Relaxed point defects in Ca3Al3SbSi2O14 (P321)

Each is one defect in a periodic cell, named by the atoms that it adds and removes. Nearby atoms may have rearranged, and its site needn't be the most stable one. Unless it was free, the lattice is the bulk crystal's, which may come from another functional.

One interstitial C atom (Al9CCa9O42Sb3Si6), loosely relaxed in r2SCAN:
70
Lattice="4.0095 -6.9446 4.9198 -8.0189 0 4.9198 -4.0095 -6.9446 -4.9198" pbc="T T T"
Sb -4.017 -6.956 -4.887
Al -6.099 -7.005 -2.465
Al -3 -8.741 -2.43
Al -3.002 -5.233 -2.413
O -7.305 -5.975 -1.688
O -3.326 -10.28 -1.615
O -1.551 -4.851 -1.446
O -4.224 -5.425 -1.16
O -5.385 -7.914 -1.128
O -2.638 -7.617 -1.131
Ca -5.564 -3.867 -0.104
Ca -5.706 -9.992 0.036
Ca -8.622 -7.184 -0.041
Sb -4.108 -6.981 0.038
Ca -1.734 -10.962 0.054
Ca -0.69 -7.082 0.121
Ca -1.722 -2.935 0.07
O -4.026 -11.644 0.963
O -0.071 -4.604 1.029
C -8.04 -5.034 1.127
O -1.311 -12.98 1.201
O -4.194 -8.575 1.184
O -10.587 -6.333 1.209
O -5.376 -6.013 1.219
O -0.205 -1.566 1.248
O -2.652 -6.405 1.262
O -1.414 -8.981 1.535
O 0.973 -8.126 1.544
O 0.601 -10.679 1.635
O -7.492 -10.633 1.572
O -9.523 -9.067 1.598
O -3.436 -3.732 1.552
O -5.547 -2.209 1.625
O -3.143 -1.184 1.57
O -7.13 -8.073 1.666
Si -4.041 -2.371 2.249
Si -8.047 -9.269 2.281
Si 0.037 -9.269 2.25
Al -2.938 -8.681 2.428
Al -6.987 -12.081 2.467
Al -6.059 -6.972 2.539
Al -2.989 -5.176 2.462
Al -7.051 -1.876 2.498
Si -3.987 -11.589 2.577
Si 0.014 -4.675 2.622
Si -8.017 -4.795 2.98
O -3.088 -10.321 3.058
O -5.496 -11.489 3.226
O 0.855 -5.949 3.207
O -1.485 -4.782 3.304
O -7.4 -3.351 3.424
O -7.125 -6.003 3.604
O -5.185 -7.915 3.746
O -4.162 -5.392 3.742
O -8.145 -12.324 3.775
O 0.014 -9.266 3.847
O 2.671 -7.873 3.84
O -2.532 -7.682 3.838
O -4.014 -2.413 3.848
O -6.619 -0.723 3.768
O -8.062 -9.294 3.883
Ca -5.89 -9.778 4.893
Ca -0.543 -6.911 4.914
Sb -3.967 -6.923 4.962
Ca -5.636 -3.978 4.974
O -3.841 -10.8 5.552
O -2.512 -6.234 6.09
O -5.264 -5.948 6.095
O -4.317 -8.323 6.311
Al -5.94 -7.027 7.322

One interstitial C atom (Al9CCa9O42Sb3Si6, charge -2), loosely relaxed in r2SCAN:
70
Lattice="4.0095 -6.9446 4.9198 -8.0189 0 4.9198 -4.0095 -6.9446 -4.9198" pbc="T T T"
Al -3.027 -8.682 -2.53
Al -6.149 -7.019 -2.518
Al -2.999 -5.144 -2.461
O -3.492 -10.123 -1.62
O -7.176 -5.86 -1.631
O -1.519 -4.828 -1.566
O -2.61 -7.549 -1.269
O -5.341 -7.89 -1.223
O -4.223 -5.351 -1.231
Ca -1.804 -10.923 -0.06
Sb -4.063 -6.956 -0.077
Ca -0.603 -6.862 -0.11
Ca -5.697 -10.021 -0.001
Ca -8.657 -6.833 0.007
Ca -5.711 -3.991 -0.01
Ca -1.717 -2.922 -0.032
O -2.566 -6.33 1.019
O -5.37 -6.033 1.042
O -0.064 -4.526 1.012
O -1.395 -12.977 1.137
O -3.918 -11.428 1.088
O -4.211 -8.53 1.111
O -8.105 -4.586 1.066
O -10.654 -6.262 1.17
O -0.247 -1.529 1.162
O 0.722 -10.538 1.641
O -1.542 -9.248 1.575
O -9.541 -9.124 1.567
O -3.164 -3.795 1.627
O -3.206 -1.236 1.604
O -7.278 -10.398 1.741
O 0.686 -7.916 1.667
O -7.318 -7.759 1.762
O -5.498 -2.809 1.954
Si -0.063 -9.242 2.269
Si -8.068 -9.097 2.318
Si -3.929 -2.532 2.333
Al -3.022 -8.721 2.388
Al 1.922 -6.86 2.38
Al -6.981 -11.955 2.531
Al -6.002 -6.732 2.528
Al -2.926 -5.394 2.465
Si -0.015 -4.558 2.602
Si -3.991 -11.529 2.68
Si -8.082 -4.5 2.666
O 0.968 -5.672 3.28
O -1.449 -4.876 3.315
O -7.654 -3.081 3.327
O -5.458 -11.648 3.408
O -3.377 -10.16 3.377
O -2.635 -7.384 3.437
O -7.102 -5.614 3.357
O -4.402 -5.438 3.473
O -5.357 -7.855 3.746
O 2.61 -7.757 3.724
O -8.165 -12.198 3.817
O -0.115 -9.271 3.872
O -8.177 -9.144 3.917
O -3.83 -2.448 3.94
O -6.608 -0.713 3.872
Ca -5.798 -3.898 4.716
Ca -0.56 -6.836 4.752
Ca -5.66 -9.854 4.94
Sb -4.06 -6.863 4.912
Sb 3.947 -6.91 4.887
O -5.522 -5.928 5.942
O -4.215 -8.519 6.093
C -2.512 -6.17 6.057
O -1.832 -7.39 6.403
Al -2.857 -8.621 7.284

One interstitial C atom (Al9CCa9O42Sb3Si6, charge -1, atomic moments summing to 0.6 μB), loosely relaxed in r2SCAN:
70
Lattice="4.0095 -6.9446 4.9198 -8.0189 0 4.9198 -4.0095 -6.9446 -4.9198" pbc="T T T"
Al -3.049 -8.697 -2.513
Al -6.152 -6.989 -2.503
Al -2.988 -5.156 -2.462
O -3.525 -10.136 -1.599
O -7.184 -5.838 -1.621
O -1.498 -4.847 -1.577
O -2.609 -7.559 -1.259
O -5.343 -7.87 -1.217
O -4.208 -5.346 -1.222
Ca -1.832 -10.925 -0.05
Sb -4.049 -6.944 -0.069
Ca -0.608 -6.876 -0.105
Ca -5.698 -9.945 -0.036
Ca -8.678 -6.842 -0.018
Ca -5.757 -4.019 -0.038
Ca -1.676 -2.954 -0.046
O -0.083 -4.556 1.039
O -1.403 -12.965 1.14
O -4.028 -11.478 1.078
O -4.205 -8.52 1.117
O -2.564 -6.339 1.063
O -5.351 -6.025 1.062
O -8.076 -4.582 1.06
O -10.662 -6.27 1.159
O -0.256 -1.537 1.166
O 0.733 -10.552 1.633
O -1.527 -9.231 1.564
O -9.57 -9.15 1.576
O 0.727 -7.93 1.644
O -3.139 -3.739 1.627
O -3.223 -1.181 1.591
O -7.289 -10.394 1.696
O -7.349 -7.766 1.732
O -5.49 -2.733 1.862
Si -0.041 -9.25 2.245
Si -8.09 -9.104 2.302
Si -3.936 -2.487 2.313
Al -3.005 -8.714 2.387
Al -2.922 -5.319 2.443
Al -6.044 -6.77 2.49
Al -7.01 -11.876 2.592
Si -0.037 -4.58 2.632
Si -4.026 -11.529 2.674
Si -8.06 -4.52 2.66
O -3.391 -10.163 3.342
O 0.958 -5.699 3.282
O -7.624 -3.1 3.322
O -5.481 -11.634 3.436
O -7.079 -5.629 3.36
O -1.466 -4.902 3.367
O -2.598 -7.452 3.529
O -4.343 -5.405 3.502
O -5.361 -7.852 3.723
O 2.593 -7.774 3.736
O -8.214 -12.217 3.807
O -6.632 -0.699 3.844
O -0.093 -9.268 3.852
O -8.156 -9.167 3.902
O -3.872 -2.396 3.919
Ca -0.409 -7.03 4.698
Ca -5.786 -3.91 4.749
Sb -4.062 -6.874 4.853
Sb 3.931 -6.919 4.897
Ca -5.653 -9.842 4.962
O -5.439 -5.93 5.97
O -4.174 -8.484 6.078
C -2.593 -6.202 6.172
O -1.798 -7.254 6.427
Al -2.862 -8.64 7.296
Al -6.075 -6.863 7.298

One interstitial C atom (Al9CCa9O42Sb3Si6, charge +3, atomic moments summing to 0.8 μB), loosely relaxed in r2SCAN:
70
Lattice="4.0095 -6.9446 4.9198 -8.0189 0 4.9198 -4.0095 -6.9446 -4.9198" pbc="T T T"
Al -2.932 -8.702 -2.624
Al -6.078 -6.978 -2.495
Al -2.903 -5.097 -2.428
O -7.235 -5.933 -1.651
O -4.282 -5.356 -1.363
O -5.293 -7.957 -1.232
O -2.567 -7.674 -1.234
O -1.697 -4.488 -1.219
Sb -3.97 -6.898 -0.161
Ca -1.73 -10.989 -0.086
Ca -8.603 -7.157 -0.064
Ca -5.578 -3.794 -0.104
Ca -5.676 -9.943 -0.031
Ca -0.628 -7.415 -0.038
Ca -2.106 -2.474 0.046
O 0.036 -4.815 0.789
O -4.002 -11.502 1
O -1.411 -13.022 1.054
O -2.457 -6.378 1.118
O -0.194 -1.531 1.12
O -10.538 -6.274 1.233
O -8.042 -4.697 1.311
O -7.41 -10.655 1.523
O -1.476 -9.114 1.486
O -9.419 -9.015 1.462
O -4.331 -8.346 1.45
O 0.924 -8.103 1.527
O -6.081 -5.733 1.525
O -3.505 -3.74 1.505
O 0.645 -10.628 1.581
O -7.055 -8.083 1.634
O -3.242 -1.144 1.592
O -5.613 -2.326 1.766
C -7.231 -5.352 1.972
Si -7.984 -9.288 2.223
Si 0.008 -9.269 2.204
Al -5.595 -7.371 2.318
Al -2.936 -5.207 2.335
Si -4.076 -2.391 2.277
Al -6.958 -12.127 2.445
Al -2.901 -8.746 2.465
Si 0.045 -4.681 2.477
Si -3.989 -11.579 2.618
Al -7.098 -1.821 2.615
O 0.78 -3.352 3.006
O 0.83 -5.928 3.135
O -1.449 -4.681 3.115
O -5.486 -11.609 3.28
O -3.261 -10.268 3.284
O -7.461 -5.735 3.267
O -4.199 -5.633 3.496
O 2.849 -7.847 3.635
O -8.152 -12.266 3.73
O -6.543 -0.552 3.715
O -8.072 -9.368 3.814
O -0.069 -9.186 3.802
O -2.504 -7.696 3.797
O -7.317 -3.202 3.753
O -5.401 -7.936 3.929
O -3.885 -2.421 3.865
Si -8.189 -4.469 4.122
Sb -7.983 -13.811 4.912
Ca -5.766 -9.944 4.948
Sb -3.956 -7.048 4.936
Ca -0.58 -6.804 4.899
Ca -5.241 -3.964 4.911
O -2.533 -6.246 6.018
O -5.229 -6.011 6.031
O -4.16 -8.594 6.146
Al -5.997 -6.987 7.272

One interstitial C atom (Al18CCa18O84Sb6Si12, charge +1, atomic moments summing to 0.7 μB), loosely relaxed in r2SCAN:
139
Lattice="4.0095 -6.9446 9.8397 -8.0189 0 9.8397 -4.0095 -6.9446 -9.8397" pbc="T T T"
Al -6.005 -6.937 -7.37
O -5.245 -7.845 -6.071
O -2.544 -7.599 -6.095
O -4.118 -5.334 -6.067
Sb -3.96 -6.913 -4.902
O -4.139 -8.489 -3.729
O -2.489 -6.245 -3.745
O -5.238 -5.996 -3.709
O -1.483 -9.111 -3.343
O -7.131 -8.044 -3.34
O -3.394 -3.675 -3.282
Al -6.047 -6.949 -2.462
Al -2.971 -8.732 -2.443
Al -3.023 -5.184 -2.428
O -3.34 -10.238 -1.598
O -7.195 -5.895 -1.627
O -1.546 -4.76 -1.477
O -5.306 -7.888 -1.171
O -2.594 -7.569 -1.179
O -4.218 -5.366 -1.15
Ca -1.688 -10.943 0.024
Ca -5.716 -9.903 0.015
Sb -12.001 -6.935 0.013
Ca -8.586 -6.939 0.025
Sb -4.054 -6.946 0.018
Ca -0.672 -7.122 0.097
Ca -5.738 -3.965 0.056
Ca -1.788 -2.86 0.069
O -3.997 -11.579 1.042
O -8.04 -4.682 0.962
O -0.022 -4.603 1.038
O -1.244 -12.942 1.194
O -4.204 -8.521 1.195
O -10.557 -6.274 1.19
O -2.603 -6.315 1.197
O -5.341 -6.024 1.197
O -0.15 -1.56 1.189
O 0.488 -10.635 1.548
O -9.503 -9.118 1.605
O -1.516 -9.017 1.57
O -7.109 -8.129 1.562
O -3.441 -3.692 1.59
O -3 -1.13 1.557
Si -8.007 -9.312 2.238
Si -0.039 -9.255 2.24
Si -3.96 -2.273 2.223
Al -3.011 -8.692 2.473
Al -6.117 -6.972 2.461
Al -3.006 -5.173 2.466
Si -3.999 -11.579 2.641
Si -8.005 -4.627 2.57
Si -0.017 -4.626 2.637
O -7.065 -3.383 3.073
O -7.362 -5.982 3.244
O -9.52 -4.472 3.193
O -3.143 -12.816 3.305
O -5.496 -11.705 3.307
O -3.358 -10.22 3.308
O 0.82 -5.88 3.294
O -1.513 -4.735 3.314
O 0.639 -3.284 3.326
O -4.2 -5.362 3.745
O -7.998 -9.345 3.841
O -0.063 -9.243 3.842
O -5.367 -7.862 3.784
O -2.626 -7.569 3.769
O -3.962 -2.263 3.825
Ca -5.456 -3.796 4.816
Ca -1.733 -10.937 4.938
Ca -5.698 -9.941 4.942
Ca -8.593 -7.301 4.867
Sb -4.08 -6.925 4.941
Ca -0.657 -6.907 4.935
Ca -1.642 -2.939 4.935
O -7.946 -4.111 5.342
O -3.994 -11.569 5.96
O -0.013 -4.631 5.98
O -4.215 -8.494 6.126
O -2.626 -6.284 6.105
O -5.402 -5.978 6.111
C -8.025 -5.026 6.115
O -7.417 -10.642 6.509
O -1.496 -9.087 6.502
O 0.876 -8.053 6.483
O -3.4 -3.672 6.482
O -5.499 -2.159 6.532
O -7.141 -8.072 6.575
Si -8.027 -9.295 7.208
Si -0.016 -9.242 7.193
Si -3.996 -2.306 7.182
Al -6.989 -12.12 7.381
Al -2.992 -8.709 7.385
Al -6.043 -6.984 7.432
Al 1.974 -6.968 7.379
Al -2.991 -5.148 7.39
Al -6.998 -1.781 7.405
Si -3.998 -11.574 7.569
Si 0.003 -4.643 7.586
Si -8.007 -4.738 7.987
O -5.502 -11.651 8.215
O -3.312 -10.237 8.22
O 0.841 -5.896 8.229
O -1.499 -4.734 8.242
O -7.313 -3.321 8.283
O -7.134 -5.987 8.482
O -8.172 -12.324 8.664
O -5.245 -7.939 8.672
O 2.755 -7.88 8.672
O -2.543 -7.587 8.665
O -4.189 -5.407 8.652
O -6.55 -0.663 8.687
O -8.074 -9.298 8.804
O 0.01 -9.215 8.789
O -3.982 -2.351 8.78
Sb -3.992 -6.977 9.849
Ca -5.711 -9.942 9.886
Ca -0.584 -6.976 9.861
Ca -5.581 -3.978 9.899
O -4.141 -8.556 11.018
O -2.555 -6.341 11.043
O -5.267 -6.036 11.026
O -1.394 -8.939 11.352
O -7.115 -8.082 11.437
O -3.429 -3.743 11.395
Al -6.988 -12.061 12.283
Al -2.898 -8.701 12.251
Al -6.059 -6.947 12.297
Al -2.986 -5.199 12.304
Al -6.992 -1.783 12.307
O -5.294 -7.863 13.588
O -2.552 -7.654 13.625
O -4.16 -5.397 13.595
Ca -5.999 -9.714 14.703
Sb -3.997 -6.965 14.777
Ca -0.58 -6.909 14.772
Ca -5.728 -4.037 14.769
O -2.55 -6.308 15.944
O -5.289 -6.025 15.939
O -4.208 -8.513 15.987

One interstitial Na atom (Al9Ca9NaO42Sb3Si6, charge +1), loosely relaxed in r2SCAN:
70
Lattice="4.0095 -6.9446 4.9198 -8.0189 0 4.9198 -4.0095 -6.9446 -4.9198" pbc="T T T"
Al -5.997 -6.943 -2.513
Al -3.07 -5.09 -2.537
Al -3.062 -8.787 -2.4
O -7.088 -5.827 -1.67
O -1.514 -4.713 -1.7
O -3.441 -10.247 -1.527
O -5.24 -7.882 -1.225
O -4.153 -5.356 -1.185
O -2.549 -7.64 -1.143
Ca -8.528 -6.948 -0.262
Ca -1.638 -10.888 -0.003
Ca -5.63 -9.93 -0.025
Sb -11.983 -6.941 -0.02
Sb -4.008 -6.925 -0.008
Ca -5.718 -3.973 -0.019
Ca -1.736 -2.936 -0.011
Ca -0.545 -6.846 0.263
O -3.994 -11.541 1.016
O -7.962 -4.604 1.033
O -10.538 -6.224 1.121
O -5.318 -6.008 1.143
O -0.016 -4.641 1.1
O -1.178 -12.915 1.185
O -4.199 -8.489 1.178
O -2.581 -6.266 1.172
O -0.142 -1.559 1.175
O -7.345 -10.639 1.535
O 0.559 -10.567 1.522
O -1.484 -9.011 1.577
O -7.225 -8.004 1.605
O 0.907 -8.012 1.632
O -3.355 -3.661 1.607
O -5.479 -2.151 1.559
O -3.113 -1.075 1.561
O -9.529 -9.165 1.686
Si -3.991 -2.293 2.235
Si -7.983 -9.325 2.252
Si -0.005 -9.215 2.257
Al -6.962 -12.127 2.436
Al -2.995 -8.685 2.446
Al -6.058 -6.926 2.449
Na -9.022 -6.941 2.463
Al 2.017 -6.92 2.488
Al -3.005 -5.163 2.473
Si -3.973 -11.55 2.611
Si -7.996 -4.549 2.63
Si -0.018 -4.667 2.704
O -5.458 -11.74 3.294
O -3.358 -10.195 3.292
O -7.22 -5.851 3.306
O 0.87 -5.878 3.345
O -7.355 -3.228 3.323
O -1.511 -4.821 3.356
O -8.181 -12.333 3.691
O -5.317 -7.868 3.733
O -2.584 -7.558 3.726
O -4.225 -5.362 3.723
O -6.536 -0.637 3.722
O -7.946 -9.319 3.848
O 2.768 -7.882 3.752
O -4.012 -2.253 3.838
O 0.003 -9.276 3.854
Ca -5.709 -9.9 4.887
Ca -0.615 -6.964 4.907
Sb -4.034 -6.938 4.903
Ca -5.698 -3.955 4.918
O -4.187 -8.514 6.084
O -2.572 -6.338 6.094
O -5.305 -5.994 6.081
Al -2.964 -8.682 7.338

One interstitial Na atom (Al9Ca9NaO42Sb3Si6, charge -1), loosely relaxed in r2SCAN:
70
Lattice="4.0095 -6.9446 4.9198 -8.0189 0 4.9198 -4.0095 -6.9446 -4.9198" pbc="T T T"
Al -2.901 -8.793 -2.453
Al -6.043 -6.959 -2.458
Al -2.996 -5.177 -2.526
O -1.535 -4.661 -1.694
O -3.254 -10.34 -1.616
O -7.071 -5.801 -1.589
O -4.183 -5.437 -1.283
O -5.244 -7.955 -1.25
O -2.499 -7.661 -1.184
Sb -3.993 -6.977 -0.079
Ca -5.71 -9.855 0.034
Ca -0.511 -6.852 0.019
Ca -5.629 -4.037 -0.01
Ca -1.666 -3.018 0.015
Ca -8.525 -6.864 0.065
Ca -1.774 -10.95 0.256
O -5.434 -6.111 0.913
O -2.561 -6.22 1.002
O -8.075 -4.571 0.956
O -1.265 -13.02 1.147
O -4.143 -8.505 1.149
O -0.212 -4.611 1.094
O -3.951 -11.439 1.156
O -10.566 -6.342 1.178
O -0.112 -1.672 1.227
O 0.465 -10.689 1.532
O -9.387 -9.248 1.643
O -1.556 -9.103 1.6
O 0.854 -8.175 1.564
O -3.245 -3.712 1.582
O -5.454 -2.343 1.611
O -3.142 -1.108 1.622
O -7.242 -10.715 1.688
O -7.035 -8.044 1.659
Si -0.078 -9.314 2.25
Si -3.935 -2.398 2.249
Si -7.857 -9.278 2.298
Al -6.698 -12.237 2.528
Al -3.024 -8.594 2.506
Al -5.898 -6.761 2.495
Al -2.958 -5.302 2.458
Si -8.06 -4.534 2.552
Si -0.072 -4.702 2.685
Si -3.919 -11.473 2.761
O -7.441 -3.157 3.15
O 0.826 -5.966 3.235
O -7.245 -5.804 3.206
O -4.587 -5.364 3.211
O -3.272 -10.109 3.413
O -1.536 -4.734 3.427
O -5.383 -11.591 3.475
O -2.485 -7.238 3.463
O -8.051 -12.506 3.65
O -5.158 -7.847 3.726
O -0.073 -9.323 3.85
O -7.934 -9.338 3.892
O 2.602 -7.882 3.878
O -3.924 -2.408 3.859
O -6.483 -0.936 4.021
Ca -5.773 -3.767 4.554
Ca -0.585 -7.072 4.897
Sb -4.071 -6.595 4.936
Sb -7.996 -0.124 4.942
Ca -5.718 -9.734 4.993
O -5.78 -5.949 5.909
O -4.389 -8.186 6.368
O -2.071 -6.742 6.694
Al -2.842 -8.435 7.281
Al -5.964 -7.141 7.258
Na -5.414 -4.426 7.36

One interstitial Na atom (Al9Ca9NaO42Sb3Si6, atomic moments summing to 0.8 μB), loosely relaxed in r2SCAN:
70
Lattice="4.0095 -6.9446 4.9198 -8.0189 0 4.9198 -4.0095 -6.9446 -4.9198" pbc="T T T"
Al -2.94 -8.769 -2.456
Al -6.027 -6.98 -2.452
Al -2.974 -5.17 -2.479
O -1.495 -4.686 -1.655
O -3.322 -10.317 -1.619
O -7.082 -5.86 -1.581
O -5.24 -7.953 -1.222
O -2.512 -7.658 -1.169
O -4.145 -5.418 -1.212
Ca -5.693 -9.9 0.01
Sb -11.991 -6.989 0.035
Sb -3.99 -6.99 -0.041
Ca -0.562 -6.898 -0.014
Ca -5.635 -4.007 -0.016
Ca -1.666 -2.954 -0.028
Ca -8.549 -6.831 0.056
Ca -1.75 -10.943 0.267
O -5.363 -6.075 1.01
O -8.027 -4.587 0.996
O -3.972 -11.554 1.111
O -2.564 -6.314 1.133
O -0.161 -4.616 1.053
O -1.256 -12.994 1.188
O -4.145 -8.549 1.157
O -10.549 -6.336 1.216
O -0.123 -1.625 1.194
O 0.873 -8.13 1.518
O -3.335 -3.67 1.499
O 0.528 -10.672 1.555
O -9.438 -9.238 1.621
O -1.507 -9.096 1.602
O -7.105 -7.998 1.626
O -5.482 -2.219 1.573
O -3.135 -1.092 1.602
O -7.272 -10.668 1.677
Si -0.02 -9.285 2.243
Si -3.978 -2.346 2.223
Si -7.911 -9.243 2.275
Al -2.998 -5.167 2.385
Al -2.992 -8.673 2.483
Al -5.962 -6.834 2.484
Al -6.796 -12.167 2.563
Si -0.081 -4.697 2.648
Si -8.023 -4.543 2.592
Si -3.925 -11.556 2.717
O 0.832 -5.948 3.203
O -7.406 -3.161 3.207
O -3.266 -10.201 3.342
O -7.169 -5.777 3.272
O -5.383 -11.676 3.449
O -4.434 -5.385 3.371
O -1.555 -4.776 3.366
O -5.23 -7.897 3.704
O -2.483 -7.542 3.71
O -8.07 -12.34 3.781
O 0.035 -9.28 3.839
O 2.691 -7.83 3.814
O -3.951 -2.418 3.825
O -7.985 -9.291 3.871
O -6.498 -0.743 3.887
Ca -5.722 -3.88 4.61
Ca -0.562 -7.029 4.908
Sb -4 -6.803 4.902
Ca -5.751 -9.813 4.954
O -5.505 -5.924 6.006
O -4.375 -8.336 6.255
O -2.391 -6.578 6.449
Al -2.931 -8.515 7.296
Al -5.986 -7.101 7.26
Na -5.461 -4.366 7.428

One interstitial Ni atom (Al9Ca9NiO42Sb3Si6, charge +2), loosely relaxed in r2SCAN:
70
Lattice="4.0095 -6.9446 4.9198 -8.0189 0 4.9198 -4.0095 -6.9446 -4.9198" pbc="T T T"
Al -5.986 -7.06 -2.619
Al -2.992 -8.662 -2.465
Al -2.955 -5.125 -2.501
O -7.4 -6.064 -1.755
O -3.374 -10.145 -1.592
O -2.549 -7.564 -1.166
O -3.962 -5.24 -1.049
O -5.511 -7.432 -0.926
Ni -6.555 -6.089 -0.097
Ca -5.463 -3.615 -0.069
Sb -0.12 -13.831 0.017
Ca -1.74 -10.85 0.004
Ca -8.865 -7.295 0.009
Ca -0.548 -6.992 0.04
Ca -1.778 -2.99 -0.02
Ca -5.745 -9.868 0.081
Sb -3.851 -6.856 0.068
O -7.739 -4.988 0.898
O -4.119 -11.562 1.014
O -0.019 -4.462 1.025
O -1.366 -12.822 1.174
O -4.143 -8.454 1.178
O -10.652 -6.316 1.164
O -5.304 -6.033 1.239
O -2.477 -6.239 1.265
O -7.551 -10.682 1.525
O 0.526 -10.633 1.541
O -9.55 -9.044 1.54
O 0.915 -8.069 1.536
O -0.421 -1.333 1.482
O -3.07 -1.202 1.508
O -1.496 -9.028 1.576
O -7.083 -8.165 1.571
O -3.516 -3.715 1.567
O -5.462 -1.99 1.581
Si -8.064 -9.301 2.232
Si -0.005 -9.238 2.212
Si -4.01 -2.307 2.249
Al -6.993 -1.832 2.442
Al -2.994 -8.751 2.499
Al -6.015 -7.095 2.507
Al 1.924 -6.942 2.471
Al -2.985 -5.11 2.52
Si -7.861 -4.782 2.53
Si -4.092 -11.593 2.613
Si -0.027 -4.538 2.632
O -9.398 -4.659 3.048
O -7.123 -3.457 3.111
O 0.781 -5.828 3.238
O -5.586 -11.582 3.286
O -3.26 -10.341 3.256
O -7.171 -6.034 3.327
O -1.518 -4.607 3.323
O -8.249 -12.318 3.715
O -5.19 -8.021 3.723
O -4.18 -5.491 3.736
O -8.069 -9.277 3.83
O 0.064 -9.226 3.81
O 2.609 -7.862 3.823
O -2.511 -7.704 3.833
O -3.984 -2.331 3.847
O -6.753 -0.807 3.845
Ca -5.866 -9.875 4.918
Ca -5.69 -4.082 4.919
Sb -3.986 -7.035 4.959
Ca -0.58 -6.88 4.958
O -4.197 -8.629 6.112
O -5.302 -6.089 6.075
O -2.585 -6.361 6.164
Al -3.049 -5.165 7.358

One interstitial Ni atom (Al9Ca9NiO42Sb3Si6, charge +4), loosely relaxed in r2SCAN:
70
Lattice="4.0095 -6.9446 4.9198 -8.0189 0 4.9198 -4.0095 -6.9446 -4.9198" pbc="T T T"
Sb -4.006 -6.948 -4.703
Al -2.993 -8.765 -2.382
Al -6.087 -6.915 -2.381
Al -2.937 -5.161 -2.382
O -3.453 -10.248 -1.543
O -7.14 -5.774 -1.542
O -1.424 -4.818 -1.542
O -5.321 -7.862 -1.126
O -2.557 -7.628 -1.126
O -4.142 -5.354 -1.128
Ca -5.445 -9.971 -0.054
Ca -0.668 -6.682 -0.054
Ca -5.904 -4.19 -0.052
Ca -1.859 -11.037 0.003
Sb -4.005 -6.948 0.044
Ca -8.623 -6.761 0.003
Ca -1.537 -3.039 0.003
O -4.015 -11.577 1.085
O -7.388 -10.51 1.135
O 0.771 -8.094 1.135
O -8.013 -4.623 1.084
O 0.01 -4.641 1.084
O -5.402 -2.233 1.135
O -1.3 -12.932 1.237
O -4.208 -8.502 1.239
O -10.543 -6.299 1.238
O -2.558 -6.345 1.24
O -5.25 -5.996 1.239
O -0.176 -1.609 1.238
O 0.705 -10.652 1.614
O -1.55 -9.32 1.644
O -9.57 -9.174 1.612
O -7.289 -7.887 1.642
O -3.182 -3.633 1.64
O -3.153 -1.015 1.615
Si -8.011 -9.27 2.03
Si 0.009 -9.253 2.032
Si -4.018 -2.316 2.032
Al -2.983 -8.706 2.482
Al -6.042 -6.953 2.482
Al -2.996 -5.179 2.48
Al -7.057 -11.514 2.591
Al 1.474 -7.305 2.591
Al -6.436 -2.021 2.592
Si -4.022 -11.522 2.686
Si -0.037 -4.673 2.685
Si -7.96 -4.645 2.685
O -5.503 -11.672 3.363
O -3.453 -10.157 3.382
O 0.833 -5.88 3.363
O -7.064 -5.82 3.381
O -1.504 -4.859 3.379
O -7.352 -3.286 3.362
O -7.7 -9.926 3.496
O 0.42 -8.655 3.498
O -4.74 -2.26 3.499
O -8.157 -12.452 3.689
O 2.836 -7.788 3.688
O -6.699 -0.599 3.688
O -5.284 -7.915 3.777
O -2.529 -7.568 3.777
O -4.206 -5.356 3.777
Sb -4.008 -6.946 4.842
Ca -5.629 -9.904 4.965
Ca -0.632 -6.873 4.968
Ca -5.757 -4.061 4.964
O -3.861 -8.389 6.32
O -5.329 -6.349 6.321
O -2.829 -6.1 6.319
Ni -4.007 -6.947 7.455

One interstitial Ni atom (Al9Ca9NiO42Sb3Si6), loosely relaxed in r2SCAN:
70
Lattice="4.0095 -6.9446 4.9198 -8.0189 0 4.9198 -4.0095 -6.9446 -4.9198" pbc="T T T"
Al -2.984 -8.701 -2.492
Al -2.901 -5.197 -2.47
Al -6.086 -6.932 -2.438
O -3.312 -10.23 -1.632
O -7.254 -5.916 -1.561
O -1.471 -4.899 -1.466
O -5.305 -7.898 -1.19
O -2.559 -7.635 -1.157
O -4.159 -5.402 -1.221
Ca -5.338 -3.678 -0.17
Ca -1.702 -10.918 0.022
Ca -8.721 -7.267 0
Sb -4.014 -6.975 -0.027
Ca -0.656 -6.907 0.039
Ca -1.616 -3.004 -0.032
Ca -5.732 -9.915 0.055
Ni -7.03 -5.301 0.745
O -0.02 -4.629 1.048
O -3.965 -11.607 1.058
O -4.138 -8.557 1.14
O -5.348 -6.062 1.135
O -8.621 -4.5 1.122
O -1.342 -12.982 1.158
O -10.639 -6.435 1.23
O -2.623 -6.309 1.206
O -0.184 -1.625 1.153
O 0.934 -8.057 1.486
O -3.399 -3.67 1.544
O -7.482 -10.68 1.557
O 0.62 -10.652 1.608
O -9.505 -9.093 1.552
O -1.452 -9.069 1.593
O -7.103 -8.133 1.633
O -5.493 -2.144 1.602
O -3.148 -1.09 1.612
Si 0.056 -9.236 2.2
Si -8.039 -9.318 2.267
Si -4.005 -2.314 2.259
Al 1.973 -6.963 2.423
Al -7.022 -1.831 2.444
Al -7.007 -12.129 2.459
Al -2.974 -8.7 2.456
Al -6.101 -6.948 2.504
Al -2.977 -5.136 2.458
Si 0.01 -4.621 2.646
Si -4.004 -11.568 2.666
Si -8.019 -4.709 2.667
O -5.527 -11.574 3.253
O -3.257 -10.247 3.286
O 0.834 -5.893 3.269
O -1.49 -4.707 3.315
O -7.426 -3.31 3.327
O -7.157 -5.914 3.496
O -5.19 -7.895 3.676
O 2.706 -7.89 3.724
O -4.166 -5.386 3.719
O -6.629 -0.67 3.712
O -8.181 -12.326 3.762
O 0.132 -9.17 3.801
O -2.491 -7.617 3.767
O -8.058 -9.331 3.862
O -4.011 -2.372 3.858
Ca -5.804 -9.834 4.892
Sb -3.961 -6.956 4.908
Sb 3.961 -6.968 4.919
Ca -5.748 -4.061 4.914
Ca -0.541 -6.877 4.953
O -4.168 -8.518 6.076
O -2.531 -6.278 6.08
O -5.251 -6.026 6.088
